Relaxed structures from a DFT study of interstitial F at the metastable form of the coincidence interface of Al3Sc(111) with N-terminated wurtzite AlN(000-1)

They can include metastable forms and reference structures, such as a clean host or a free molecule. Learned potentials proposed many of the starting structures, and made any amorphous part.

A periodic cell (Al133FN52Sc27), relaxed in r2SCAN with the first 42 atoms held:
213
Lattice="11.5584 0 0 -5.7792 10.0099 0 0.3894 -1.8111 26.6901" pbc="T T T"
Al 9.42 2.101 21.526
N 1.853 -0.724 21.648
N 4.977 0.054 21.647
N 8.051 0.807 21.589
N -0.331 1.564 21.59
N 5.889 3.166 21.634
N -2.583 3.933 21.593
N 0.543 4.616 21.643
N 3.635 5.432 21.63
N -1.694 6.969 21.648
N 4.478 8.525 21.636
N 2.796 2.352 21.708
N 6.724 6.248 21.71
N 1.389 7.705 21.703
Al 0.049 -0.235 22.244
Al 3.196 0.533 22.243
Al 6.301 1.373 22.24
Al -1.216 5.163 22.246
Al 1.875 5.885 22.248
Al 4.902 6.737 22.244
Al -3.457 7.501 22.243
Al -0.384 8.271 22.239
Al 8.496 -0.977 22.255
Al 0.986 2.839 22.268
Al 4.128 3.683 22.251
Al 7.207 4.435 22.262
Al 2.168 -0.406 24.785
Al 5.074 -0.422 24.788
Al 5.026 4.549 24.825
Al 2.16 4.64 24.823
Al -2.169 7.077 24.792
Al 3.672 7.075 24.819
Al 8.001 -0.41 24.886
Al 10.89 -0.394 24.856
Al 6.504 2.029 24.861
Al 0.692 2.117 24.888
Sc 3.564 2.085 24.885
Al 7.94 4.536 24.891
Al -0.761 4.61 24.861
Sc 6.538 7.043 24.883
Sc 0.753 7.132 24.888
Sc 9.395 2.08 24.975
Al 3.231 2.238 0.528
Al 4.67 4.734 0.512
Al 1.769 4.771 0.531
Al 6.104 7.228 0.532
Al 0.324 7.256 0.515
Al 1.809 9.749 0.53
Al -3.991 9.762 0.524
Al -1.119 9.752 0.525
Al 4.688 9.759 0.511
Sc 6.126 2.211 0.561
Al 9.028 2.236 0.568
Sc 0.363 2.27 0.572
Al 7.545 4.734 0.567
Al -1.113 4.77 0.571
Sc -2.585 7.26 0.574
Sc 3.229 7.253 0.569
Al 0.343 0.598 2.911
Sc 3.223 0.59 2.893
Al 6.12 0.583 2.892
Sc 9.02 0.582 2.896
Al -1.102 3.103 2.933
Al 1.783 3.104 2.901
Al 4.668 3.093 2.89
Al 7.572 3.096 2.914
Al -2.558 5.603 2.937
Sc 0.339 5.61 2.91
Al 3.222 5.604 2.904
Sc 6.105 5.599 2.901
Al -4.001 8.097 2.912
Al -1.116 8.1 2.909
Al 1.788 8.098 2.909
Al 4.675 8.096 2.909
Al 4.669 1.442 5.228
Al 7.579 1.432 5.231
Sc 3.221 3.955 5.241
Al 6.112 3.976 5.243
Sc 0.339 8.941 5.247
Al 1.773 1.446 5.263
Al 10.454 1.437 5.281
Al 0.342 3.966 5.289
Sc 9.006 3.953 5.325
Al -1.104 6.449 5.303
Al 1.776 6.449 5.296
Al 4.663 6.459 5.275
Al 7.553 6.453 5.301
Al -2.561 8.933 5.268
Al 3.233 8.939 5.268
Sc 6.115 8.946 5.263
Sc 6.167 2.321 7.482
Al 1.816 -0.173 7.641
Al 4.622 -0.199 7.572
Al 7.559 -0.207 7.586
Al 10.475 -0.198 7.64
Sc 0.34 2.331 7.642
Al 3.247 2.253 7.583
Al 4.689 4.821 7.601
Al 9.021 2.295 7.667
Al -1.089 4.813 7.714
Al 1.819 4.789 7.682
Al 7.564 4.81 7.71
Sc -2.568 7.278 7.705
Al 0.316 7.317 7.674
Sc 3.22 7.314 7.679
Al 6.125 7.329 7.686
Al 5.995 0.574 9.666
Al 4.693 3.076 9.704
Al 0.449 0.714 9.918
Sc 8.967 0.614 10.016
Al 2.016 3.036 9.987
Al 3.263 5.624 10.037
Al -4.016 8.392 10.039
Al -1.107 3.135 10.09
Al 7.567 3.078 10.092
Sc 0.357 5.617 10.12
Sc 6.136 5.695 10.138
Al 1.638 8.198 10.065
Al 4.639 8.202 10.05
Al -1.254 8.29 10.102
Al -2.554 5.633 10.17
Sc 3.129 0.437 11.96
Sc 3.772 3.833 12.227
Sc 0.019 -0.525 12.322
Sc 6.494 1.209 12.279
Al 0.753 2.702 12.343
F 4.577 1.905 12.403
Al 9.368 2.211 12.442
Al 7.481 4.424 12.434
Al -1.275 4.906 12.432
Al 4.682 6.674 12.449
Al -3.534 7.278 12.353
Al -0.043 8.27 12.422
Al 1.908 6.221 12.457
Al 2.817 8.924 12.47
N 3.176 0.493 14.214
N 0.954 2.839 14.29
N 7.195 4.38 14.349
N -3.473 7.408 14.278
N -0.362 8.19 14.324
N 0.072 -0.258 14.397
N 6.347 1.301 14.393
N 9.426 2.06 14.391
N 4.054 3.642 14.354
N -1.236 5.134 14.351
N 1.848 5.937 14.381
N 4.956 6.698 14.386
N 2.75 9.018 14.433
Al 1.883 -0.769 14.818
Al 4.955 0.01 14.807
Al 2.751 2.293 14.81
Al -1.689 6.926 14.847
Al 8.102 0.794 14.939
Al -0.363 1.543 14.885
Al 5.836 3.107 14.859
Al -2.581 3.856 14.884
Al 0.541 4.637 14.86
Al 3.624 5.414 14.899
Al 6.728 6.169 14.859
Al 1.412 7.725 14.907
Al 4.515 8.48 14.921
N 1.876 -0.767 16.739
N 4.958 0.016 16.733
N 2.748 2.311 16.727
N -0.361 1.568 16.811
N 5.854 3.118 16.765
N -2.584 3.869 16.813
N 0.536 4.633 16.765
N 3.628 5.419 16.8
N 6.747 6.191 16.76
N -1.702 6.95 16.754
N 1.399 7.724 16.795
N 4.52 8.485 16.811
N 8.098 0.805 16.852
Al 8.52 -1.02 17.319
Al 0.098 -0.255 17.278
Al 3.19 0.528 17.288
Al 6.278 1.316 17.271
Al 0.999 2.847 17.295
Al 4.07 3.611 17.285
Al 7.177 4.404 17.295
Al -1.235 5.167 17.29
Al 1.852 5.929 17.316
Al 4.971 6.692 17.32
Al -3.475 7.46 17.304
Al -0.376 8.242 17.302
Al 9.427 2.085 17.359
N 8.501 -1.027 19.213
N 0.096 -0.253 19.183
N 3.188 0.545 19.2
N 6.268 1.326 19.179
N 1.017 2.852 19.195
N 4.082 3.622 19.196
N 7.175 4.435 19.196
N -1.227 5.189 19.188
N 1.851 5.929 19.215
N 4.968 6.707 19.219
N -3.475 7.47 19.211
N -0.369 8.253 19.209
N 9.423 2.093 19.346
Al 1.867 -0.745 19.746
Al 4.958 0.038 19.745
Al 7.999 0.74 19.68
Al -0.254 1.538 19.687
Al 5.859 3.133 19.738
Al -2.608 3.995 19.688
Al 3.634 5.418 19.737
Al -1.693 6.974 19.748
Al 4.51 8.5 19.743
Al 2.784 2.342 19.775
Al 0.54 4.638 19.751
Al 6.73 6.222 19.779
Al 1.393 7.705 19.774

A periodic cell (Al133FN52Sc27), relaxed in r2SCAN with the first 42 atoms held:
213
Lattice="11.5584 0 0 -5.7792 10.0099 0 0.3894 -1.8111 26.6901" pbc="T T T"
Al 9.42 2.101 21.526
N 1.853 -0.724 21.648
N 4.977 0.054 21.647
N 8.051 0.807 21.589
N -0.331 1.564 21.59
N 5.889 3.166 21.634
N -2.583 3.933 21.593
N 0.543 4.616 21.643
N 3.635 5.432 21.63
N -1.694 6.969 21.648
N 4.478 8.525 21.636
N 2.796 2.352 21.708
N 6.724 6.248 21.71
N 1.389 7.705 21.703
Al 0.049 -0.235 22.244
Al 3.196 0.533 22.243
Al 6.301 1.373 22.24
Al -1.216 5.163 22.246
Al 1.875 5.885 22.248
Al 4.902 6.737 22.244
Al -3.457 7.501 22.243
Al -0.384 8.271 22.239
Al 8.496 -0.977 22.255
Al 0.986 2.839 22.268
Al 4.128 3.683 22.251
Al 7.207 4.435 22.262
Al 2.168 -0.406 24.785
Al 5.074 -0.422 24.788
Al 5.026 4.549 24.825
Al 2.16 4.64 24.823
Al -2.169 7.077 24.792
Al 3.672 7.075 24.819
Al 8.001 -0.41 24.886
Al 10.89 -0.394 24.856
Al 6.504 2.029 24.861
Al 0.692 2.117 24.888
Sc 3.564 2.085 24.885
Al 7.94 4.536 24.891
Al -0.761 4.61 24.861
Sc 6.538 7.043 24.883
Sc 0.753 7.132 24.888
Sc 9.395 2.08 24.975
Al 3.239 2.23 0.536
Al 4.676 4.724 0.52
Al 1.778 4.761 0.541
Al 0.333 7.246 0.519
Al 6.11 7.218 0.538
Al -1.113 9.743 0.532
Al 1.817 9.74 0.533
Al 4.695 9.749 0.517
Al -3.985 9.752 0.532
Sc 6.132 2.203 0.57
Al 9.036 2.227 0.572
Sc 0.371 2.26 0.577
Al 7.551 4.724 0.573
Al -1.104 4.76 0.575
Sc 3.236 7.241 0.578
Sc -2.579 7.251 0.575
Al 0.356 0.583 2.921
Sc 3.236 0.576 2.908
Al 6.133 0.57 2.906
Sc 9.031 0.565 2.907
Al -1.091 3.084 2.935
Al 1.798 3.086 2.92
Al 4.678 3.078 2.914
Al 7.578 3.077 2.928
Al -2.545 5.585 2.937
Sc 0.353 5.592 2.919
Al 3.236 5.586 2.931
Sc 6.117 5.579 2.916
Al -3.995 8.083 2.913
Al -1.103 8.083 2.913
Al 1.801 8.081 2.918
Al 4.683 8.075 2.924
Al 1.797 1.42 5.286
Al 4.696 1.421 5.254
Al 7.593 1.409 5.264
Al 10.468 1.413 5.291
Al 0.36 3.934 5.298
Sc 3.242 3.925 5.295
Al 6.126 3.942 5.273
Sc 9.02 3.929 5.32
Al -1.082 6.42 5.301
Al 1.805 6.427 5.312
Al 4.683 6.426 5.317
Al 7.562 6.427 5.295
Al -2.542 8.91 5.265
Sc 0.363 8.911 5.254
Al 3.252 8.911 5.289
Sc 6.133 8.921 5.277
Al 4.639 -0.229 7.559
Al 7.576 -0.226 7.596
Sc 0.356 2.302 7.647
Sc 6.177 2.297 7.557
Sc -2.57 7.246 7.646
Al 1.83 -0.202 7.651
Al 10.481 -0.218 7.657
Al 3.271 2.215 7.674
Al 9.04 2.279 7.675
Al -1.086 4.776 7.708
Al 1.814 4.768 7.707
Al 4.696 4.762 7.686
Al 7.568 4.785 7.703
Al 0.328 7.296 7.691
Sc 3.228 7.285 7.747
Al 6.129 7.309 7.706
Al 6.031 0.476 9.678
Al 0.482 0.69 9.922
Al -1.216 8.248 9.884
Sc 8.969 0.61 10.038
Al 4.721 2.841 9.975
Al 1.995 3.041 10.013
Al 7.671 3.129 10.047
Al -1.064 3.122 10.117
Al -2.528 5.584 10.051
Sc 0.371 5.587 10.129
Al 3.281 5.571 10.072
Sc 6.155 5.648 10.143
Al 4.698 8.207 10.061
Al -3.986 8.352 10.064
Al 1.644 8.168 10.248
Sc 3.137 0.581 11.93
Sc 6.382 1.56 12.204
Sc 0.108 -0.553 12.336
Sc 3.707 3.855 12.309
Al 9.345 2.22 12.434
Al 0.755 2.638 12.352
Al 7.478 4.478 12.449
Al 1.93 6.236 12.426
Al 4.708 6.679 12.436
Al -3.304 7.25 12.383
Al -0.482 7.814 12.376
Al 3.008 8.975 12.432
F 5.132 -0.114 12.488
Al -1.347 5.026 12.453
N 3.157 0.538 14.187
N 6.327 1.366 14.343
N 0.938 2.856 14.291
N 1.85 5.951 14.346
N -3.498 7.449 14.311
N -0.365 8.152 14.289
N 0.075 -0.243 14.405
N 9.418 2.074 14.374
N 4.053 3.639 14.354
N 7.194 4.409 14.371
N -1.246 5.13 14.387
N 4.952 6.702 14.377
N 2.718 9.031 14.367
Al 4.961 0.022 14.711
Al 1.885 -0.739 14.837
Al 2.731 2.301 14.808
Al 8.07 0.816 14.886
Al -0.376 1.555 14.881
Al 5.838 3.137 14.869
Al -2.59 3.862 14.897
Al 0.533 4.649 14.856
Al 3.62 5.434 14.9
Al 6.723 6.197 14.868
Al -1.71 6.927 14.867
Al 1.396 7.737 14.88
Al 4.501 8.495 14.892
N 1.875 -0.746 16.747
N 4.957 0.022 16.68
N 2.742 2.324 16.724
N 8.084 0.811 16.813
N -0.372 1.58 16.807
N 5.846 3.131 16.77
N -2.592 3.873 16.822
N 0.538 4.645 16.763
N 3.621 5.427 16.792
N 6.737 6.207 16.77
N -1.709 6.96 16.765
N 1.395 7.733 16.772
N 4.506 8.497 16.788
Al 8.509 -1.007 17.305
Al 0.089 -0.244 17.269
Al 3.199 0.54 17.277
Al 6.269 1.319 17.252
Al 0.992 2.856 17.293
Al 4.063 3.619 17.287
Al 7.171 4.416 17.298
Al -1.237 5.172 17.288
Al 1.846 5.941 17.314
Al 4.963 6.707 17.316
Al -3.481 7.474 17.306
Al -0.38 8.259 17.287
Al 9.413 2.086 17.351
N 8.497 -1.019 19.202
N 0.091 -0.249 19.177
N 3.192 0.552 19.193
N 6.264 1.329 19.167
N 1.014 2.857 19.193
N 4.077 3.629 19.196
N 7.171 4.441 19.199
N -1.229 5.193 19.188
N 1.848 5.937 19.212
N 4.961 6.715 19.215
N -3.478 7.478 19.212
N -0.37 8.262 19.199
N 9.416 2.093 19.341
Al 1.865 -0.738 19.742
Al 4.957 0.042 19.745
Al 7.993 0.744 19.681
Al -0.259 1.541 19.683
Al 5.856 3.137 19.735
Al -2.611 3.998 19.685
Al 3.631 5.425 19.738
Al -1.694 6.98 19.744
Al 4.505 8.507 19.741
Al 2.782 2.346 19.773
Al 0.538 4.642 19.75
Al 6.726 6.229 19.778
Al 1.39 7.713 19.771

A periodic cell (Al133FN52Sc27), relaxed in r2SCAN with the first 42 atoms held:
213
Lattice="11.5584 0 0 -5.7792 10.0099 0 0.3894 -1.8111 26.6901" pbc="T T T"
Al 9.42 2.101 21.526
N 1.853 -0.724 21.648
N 4.977 0.054 21.647
N 8.051 0.807 21.589
N -0.331 1.564 21.59
N 5.889 3.166 21.634
N -2.583 3.933 21.593
N 0.543 4.616 21.643
N 3.635 5.432 21.63
N -1.694 6.969 21.648
N 4.478 8.525 21.636
N 2.796 2.352 21.708
N 6.724 6.248 21.71
N 1.389 7.705 21.703
Al 0.049 -0.235 22.244
Al 3.196 0.533 22.243
Al 6.301 1.373 22.24
Al -1.216 5.163 22.246
Al 1.875 5.885 22.248
Al 4.902 6.737 22.244
Al -3.457 7.501 22.243
Al -0.384 8.271 22.239
Al 8.496 -0.977 22.255
Al 0.986 2.839 22.268
Al 4.128 3.683 22.251
Al 7.207 4.435 22.262
Al 2.168 -0.406 24.785
Al 5.074 -0.422 24.788
Al 5.026 4.549 24.825
Al 2.16 4.64 24.823
Al -2.169 7.077 24.792
Al 3.672 7.075 24.819
Al 8.001 -0.41 24.886
Al 10.89 -0.394 24.856
Al 6.504 2.029 24.861
Al 0.692 2.117 24.888
Sc 3.564 2.085 24.885
Al 7.94 4.536 24.891
Al -0.761 4.61 24.861
Sc 6.538 7.043 24.883
Sc 0.753 7.132 24.888
Sc 9.395 2.08 24.975
Al 3.235 2.208 0.532
Al 1.773 4.74 0.539
Al 4.672 4.702 0.519
Al 0.327 7.227 0.517
Al 6.105 7.196 0.534
Al -3.989 9.731 0.53
Al -1.117 9.722 0.531
Al 1.81 9.72 0.534
Al 4.688 9.729 0.514
Sc 0.366 2.24 0.572
Sc 6.126 2.181 0.571
Al 9.029 2.206 0.569
Al -1.111 4.739 0.576
Al 7.545 4.702 0.574
Sc -2.583 7.229 0.576
Sc 3.23 7.221 0.573
Al 0.347 0.543 2.908
Sc 3.232 0.537 2.905
Al 6.123 0.534 2.916
Sc 9.017 0.528 2.905
Al 4.673 3.035 2.916
Al 7.569 3.038 2.932
Al -1.104 3.05 2.93
Al 1.792 3.051 2.909
Al -2.556 5.547 2.941
Al 3.226 5.547 2.923
Sc 6.108 5.537 2.916
Sc 0.341 5.557 2.915
Al -3.999 8.04 2.909
Al -1.109 8.047 2.916
Al 1.785 8.045 2.917
Al 4.674 8.036 2.91
Sc 6.113 8.859 5.245
Al 1.782 1.364 5.258
Al 4.682 1.36 5.278
Al 7.572 1.355 5.278
Al 10.45 1.358 5.268
Al 0.346 3.886 5.276
Sc 3.229 3.865 5.285
Al 6.116 3.878 5.289
Sc 9.01 3.871 5.331
Al -1.099 6.369 5.311
Al 1.78 6.369 5.304
Al 4.674 6.361 5.301
Al 7.552 6.368 5.3
Al -2.555 8.851 5.269
Sc 0.339 8.863 5.271
Al 3.227 8.853 5.27
Al 1.816 -0.273 7.577
Al 4.615 -0.311 7.648
Al 7.542 -0.312 7.638
Al 10.43 -0.293 7.588
Sc 0.337 2.244 7.582
Sc 6.169 2.199 7.603
Al 3.262 2.147 7.661
Al 9.024 2.212 7.688
Al -1.093 4.71 7.714
Al 1.805 4.697 7.682
Al 4.691 4.685 7.676
Al 7.552 4.721 7.714
Sc -2.575 7.177 7.689
Al 0.313 7.214 7.698
Sc 3.217 7.204 7.683
Al 6.117 7.244 7.683
Al 0.365 0.543 9.704
Al 5.962 0.321 9.84
Sc 8.967 0.547 10.047
Al 4.723 2.756 9.981
Al 2.013 2.97 9.959
Al 3.281 5.519 10.014
Al 4.641 8.119 10.019
Al -4.014 8.334 10.002
Al -1.04 2.995 10.135
Al 7.646 3.067 10.077
Al -2.537 5.519 10.13
Sc 0.389 5.459 10.128
Sc 6.135 5.612 10.133
Al -1.256 8.045 10.091
Al 1.672 8.035 10.126
Sc 3.274 0.425 11.946
Sc 0.058 -0.57 12.243
F 1.147 1.21 12.333
Sc 6.362 1.513 12.284
Sc 3.769 3.891 12.277
Al -3.422 7.285 12.327
Al 9.247 2.252 12.421
Al 0.857 3.079 12.366
Al 7.475 4.478 12.434
Al -1.308 4.938 12.439
Al 4.672 6.667 12.431
Al -0.097 8.512 12.414
Al 1.908 6.204 12.45
Al 2.824 8.99 12.465
N 3.197 0.558 14.181
N 0.936 2.92 14.301
N 4.062 3.662 14.34
N -3.466 7.466 14.26
N -0.352 8.251 14.312
N 8.517 -0.952 14.414
N 0.066 -0.237 14.37
N 6.323 1.385 14.38
N 9.426 2.096 14.362
N 7.198 4.431 14.359
N -1.246 5.187 14.358
N 1.838 5.994 14.381
N 4.959 6.731 14.372
Al 1.881 -0.72 14.802
Al 4.96 0.073 14.786
Al 2.738 2.336 14.801
Al 6.735 6.222 14.85
Al -1.684 6.983 14.839
Al 8.088 0.841 14.905
Al -0.365 1.574 14.865
Al 5.841 3.173 14.878
Al -2.58 3.897 14.88
Al 0.526 4.701 14.879
Al 3.618 5.461 14.888
Al 1.406 7.774 14.904
Al 4.514 8.519 14.9
N 1.88 -0.727 16.723
N 4.959 0.054 16.721
N 2.744 2.344 16.717
N -1.701 6.989 16.748
N 8.091 0.838 16.827
N -0.365 1.596 16.794
N 5.851 3.158 16.774
N -2.583 3.898 16.809
N 0.531 4.672 16.776
N 3.626 5.445 16.787
N 6.749 6.23 16.754
N 1.397 7.758 16.792
N 4.515 8.513 16.797
Al 8.518 -0.987 17.308
Al 0.095 -0.227 17.265
Al 3.193 0.561 17.283
Al 6.277 1.348 17.267
Al 9.424 2.11 17.348
Al 0.992 2.877 17.288
Al 4.065 3.64 17.288
Al 7.18 4.44 17.294
Al -1.24 5.201 17.29
Al 1.851 5.963 17.317
Al 4.97 6.722 17.311
Al -3.473 7.497 17.298
Al -0.377 8.28 17.297
N 8.501 -1.007 19.206
N 0.096 -0.237 19.174
N 3.187 0.564 19.196
N 6.268 1.344 19.175
N 1.014 2.868 19.19
N 4.079 3.639 19.196
N 7.176 4.454 19.195
N -1.231 5.208 19.188
N 1.853 5.948 19.215
N 4.966 6.723 19.212
N -3.475 7.491 19.205
N -0.37 8.273 19.206
N 9.422 2.106 19.34
Al 1.866 -0.729 19.745
Al 4.957 0.054 19.744
Al 7.997 0.755 19.68
Al -0.256 1.551 19.684
Al 5.859 3.15 19.737
Al -2.608 4.008 19.688
Al 0.539 4.654 19.749
Al 3.634 5.435 19.738
Al -1.694 6.992 19.747
Al 4.509 8.515 19.739
Al 2.781 2.357 19.775
Al 6.73 6.24 19.777
Al 1.393 7.723 19.772

A periodic cell (Al133FN52Sc27), relaxed in r2SCAN with the first 42 atoms held:
213
Lattice="11.5584 0 0 -5.7792 10.0099 0 0.3894 -1.8111 26.6901" pbc="T T T"
Al 9.42 2.101 21.526
N 1.853 -0.724 21.648
N 4.977 0.054 21.647
N 8.051 0.807 21.589
N -0.331 1.564 21.59
N 5.889 3.166 21.634
N -2.583 3.933 21.593
N 0.543 4.616 21.643
N 3.635 5.432 21.63
N -1.694 6.969 21.648
N 4.478 8.525 21.636
N 2.796 2.352 21.708
N 6.724 6.248 21.71
N 1.389 7.705 21.703
Al 0.049 -0.235 22.244
Al 3.196 0.533 22.243
Al 6.301 1.373 22.24
Al -1.216 5.163 22.246
Al 1.875 5.885 22.248
Al 4.902 6.737 22.244
Al -3.457 7.501 22.243
Al -0.384 8.271 22.239
Al 8.496 -0.977 22.255
Al 0.986 2.839 22.268
Al 4.128 3.683 22.251
Al 7.207 4.435 22.262
Al 2.168 -0.406 24.785
Al 5.074 -0.422 24.788
Al 5.026 4.549 24.825
Al 2.16 4.64 24.823
Al -2.169 7.077 24.792
Al 3.672 7.075 24.819
Al 8.001 -0.41 24.886
Al 10.89 -0.394 24.856
Al 6.504 2.029 24.861
Al 0.692 2.117 24.888
Sc 3.564 2.085 24.885
Al 7.94 4.536 24.891
Al -0.761 4.61 24.861
Sc 6.538 7.043 24.883
Sc 0.753 7.132 24.888
Sc 9.395 2.08 24.975
Al 3.234 2.218 0.534
Al 4.671 4.713 0.52
Al 1.773 4.75 0.539
Al 0.327 7.238 0.519
Al 6.104 7.208 0.537
Al -3.991 9.741 0.534
Al -1.118 9.733 0.532
Al 1.811 9.73 0.535
Al 4.689 9.739 0.517
Sc 0.365 2.249 0.575
Sc 6.126 2.191 0.571
Al 9.03 2.216 0.57
Al -1.111 4.75 0.574
Al 7.545 4.713 0.572
Sc -2.584 7.24 0.576
Sc 3.231 7.231 0.576
Sc 9.018 0.548 2.908
Al 0.346 0.563 2.922
Sc 3.229 0.556 2.911
Al 6.121 0.552 2.914
Al -1.099 3.064 2.933
Al 1.789 3.067 2.915
Al 4.672 3.053 2.917
Al 7.568 3.056 2.93
Al -2.556 5.568 2.937
Sc 0.343 5.573 2.911
Al 3.226 5.567 2.926
Sc 6.107 5.556 2.915
Al -4.003 8.063 2.917
Al -1.112 8.065 2.916
Al 1.79 8.062 2.92
Al 4.675 8.057 2.922
Al 1.782 1.392 5.284
Al 4.678 1.389 5.281
Al 7.57 1.383 5.277
Al 10.453 1.384 5.288
Al 0.347 3.902 5.282
Sc 3.234 3.891 5.284
Al 6.114 3.905 5.287
Sc 9.005 3.897 5.312
Al -1.105 6.398 5.291
Al 1.79 6.4 5.297
Al 4.674 6.394 5.306
Al 7.549 6.4 5.297
Al -2.558 8.885 5.276
Sc 0.339 8.893 5.265
Al 3.233 8.888 5.286
Sc 6.115 8.895 5.278
Al 4.621 -0.272 7.638
Al 7.543 -0.274 7.626
Al 1.815 -0.233 7.645
Sc 6.164 2.24 7.604
Sc 0.337 2.277 7.645
Al 0.32 7.251 7.649
Al 10.46 -0.25 7.653
Al 3.256 2.182 7.678
Al 9.02 2.248 7.675
Al -1.109 4.743 7.662
Al 1.819 4.724 7.658
Al 4.688 4.716 7.672
Al 7.558 4.75 7.694
Sc -2.573 7.219 7.673
Sc 3.227 7.24 7.708
Al 6.119 7.273 7.695
Al 5.968 0.385 9.824
Al 0.448 0.642 9.891
Sc 8.955 0.581 10.024
Al 4.706 2.81 9.983
Al 1.968 3.023 10.03
Sc 0.362 5.542 9.971
Al -4.015 8.326 10.036
Al -1.076 3.096 10.118
Al 7.658 3.094 10.079
Al 3.253 5.525 10.052
Al -2.555 5.574 10.071
Sc 6.121 5.615 10.117
Al -1.242 8.095 10.082
Al 1.653 8.085 10.107
Al 4.638 8.161 10.074
Sc 3.239 0.49 11.97
F 0.264 5.624 12.189
Sc 0.059 -0.553 12.32
Sc 6.372 1.545 12.293
Al 0.76 2.439 12.332
Sc 3.719 3.85 12.306
Al -3.377 7.219 12.32
Al 9.354 2.21 12.433
Al 7.359 4.475 12.447
Al -1.49 4.94 12.445
Al 2.04 6.326 12.429
Al 4.771 6.632 12.431
Al -0.077 8.672 12.389
Al 2.795 9.02 12.452
N 3.189 0.548 14.176
N 0.946 2.855 14.255
N -1.256 5.151 14.344
N 1.856 5.966 14.328
N -3.464 7.456 14.255
N -0.347 8.245 14.274
N 8.525 -0.958 14.412
N 0.077 -0.243 14.394
N 6.324 1.382 14.39
N 9.413 2.086 14.382
N 4.052 3.649 14.361
N 7.181 4.419 14.378
N 4.969 6.725 14.374
Al 1.894 -0.736 14.807
Al 4.965 0.065 14.779
Al 2.735 2.316 14.806
Al 0.533 4.657 14.829
Al -1.674 6.968 14.818
Al 8.082 0.83 14.915
Al -0.376 1.559 14.871
Al 5.83 3.161 14.89
Al -2.596 3.88 14.891
Al 3.625 5.451 14.889
Al 6.743 6.217 14.861
Al 1.407 7.757 14.876
Al 4.511 8.505 14.91
N 1.884 -0.738 16.725
N 4.958 0.043 16.714
N 2.742 2.331 16.719
N 0.538 4.652 16.739
N -1.695 6.978 16.731
N 8.088 0.825 16.833
N -0.367 1.587 16.798
N 5.848 3.148 16.784
N -2.587 3.888 16.814
N 3.627 5.441 16.785
N 6.752 6.224 16.761
N 1.398 7.741 16.769
N 4.517 8.505 16.799
Al 8.515 -1 17.305
Al 0.098 -0.235 17.267
Al 3.194 0.551 17.286
Al 6.275 1.338 17.27
Al 0.992 2.866 17.287
Al 4.062 3.633 17.289
Al 7.178 4.432 17.299
Al -1.233 5.189 17.275
Al 1.849 5.949 17.306
Al 4.972 6.715 17.316
Al -3.465 7.487 17.297
Al -0.374 8.267 17.288
Al 9.421 2.1 17.352
N 8.499 -1.016 19.202
N 0.097 -0.243 19.174
N 3.188 0.558 19.196
N 6.267 1.337 19.176
N 1.014 2.865 19.187
N 4.076 3.635 19.196
N 7.176 4.45 19.198
N -1.226 5.202 19.177
N 1.85 5.941 19.206
N 4.967 6.718 19.214
N -3.471 7.485 19.204
N -0.368 8.267 19.199
N 9.421 2.101 19.34
Al 1.867 -0.734 19.746
Al 4.958 0.048 19.746
Al 7.996 0.748 19.681
Al -0.256 1.547 19.685
Al 5.858 3.145 19.738
Al -2.606 4.005 19.686
Al 3.632 5.431 19.738
Al -1.69 6.986 19.747
Al 4.509 8.511 19.741
Al 2.781 2.353 19.776
Al 0.539 4.649 19.75
Al 6.732 6.235 19.779
Al 1.393 7.716 19.772
